Relaxed crystal structures

Ni4CuGa3 (P4/mmm), relaxed in r2SCAN:
{"group": "P4/mmm", "cell": {"a": 3.794, "c": 6.471}, "sites": [["Ni", "4i", 0, 0.5, 0.2524], ["Cu", "1a", 0, 0, 0], ["Ga", "1b", 0, 0, 0.5], ["Ga", "1c", 0.5, 0.5, 0], ["Ga", "1d", 0.5, 0.5, 0.5]]}

VNi (P4/mmm), relaxed in r2SCAN:
{"group": "P4/mmm", "cell": {"a": 2.497, "c": 3.712}, "sites": [["V", "1a", 0, 0, 0], ["Ni", "1d", 0.5, 0.5, 0.5]]}

LiNi2Rh (Cmmm), relaxed in r2SCAN:
{"group": "Cmmm", "cell": {"a": 5.033, "b": 7.241, "c": 2.548}, "sites": [["Li", "2a", 0, 0, 0], ["Ni", "4f", 0.25, 0.25, 0.5], ["Rh", "2b", 0.5, 0, 0]]}

BaNiIr2 (R3m), relaxed in r2SCAN:
{"group": "R3m", "cell": {"a": 4.337, "c": 16.665}, "sites": [["Ba", "3a", 0, 0, 0], ["Ni", "3a", 0, 0, 0.1806], ["Ir", "3a", 0, 0, 0.4926], ["Ir", "3a", 0, 0, 0.8164]]}

Mg3HfNi8 (R3m), relaxed in r2SCAN:
{"group": "R3m", "cell": {"a": 4.783, "c": 23.446}, "sites": [["Mg", "3a", 0, 0, 0], ["Mg", "3a", 0, 0, 0.1228], ["Mg", "3a", 0, 0, 0.493], ["Hf", "3a", 0, 0, 0.6196], ["Ni", "3a", 0, 0, 0.309], ["Ni", "3a", 0, 0, 0.8087], ["Ni", "9b", 0.1652, 0.8348, 0.8927], ["Ni", "9b", 0.167, 0.833, 0.3913]]}

LiNi2Ir (Cmmm), relaxed in r2SCAN:
{"group": "Cmmm", "cell": {"a": 5.081, "b": 7.229, "c": 2.549}, "sites": [["Li", "2a", 0, 0, 0], ["Ni", "4f", 0.25, 0.25, 0.5], ["Ir", "2b", 0.5, 0, 0]]}

NiBi (P63/mmc), relaxed in PBEsol:
{"group": "P6_3/mmc", "cell": {"a": 4.107, "c": 5.164}, "sites": [["Ni", "2a", 0, 0, 0], ["Bi", "2c", "1/3", "2/3", 0.25]]}
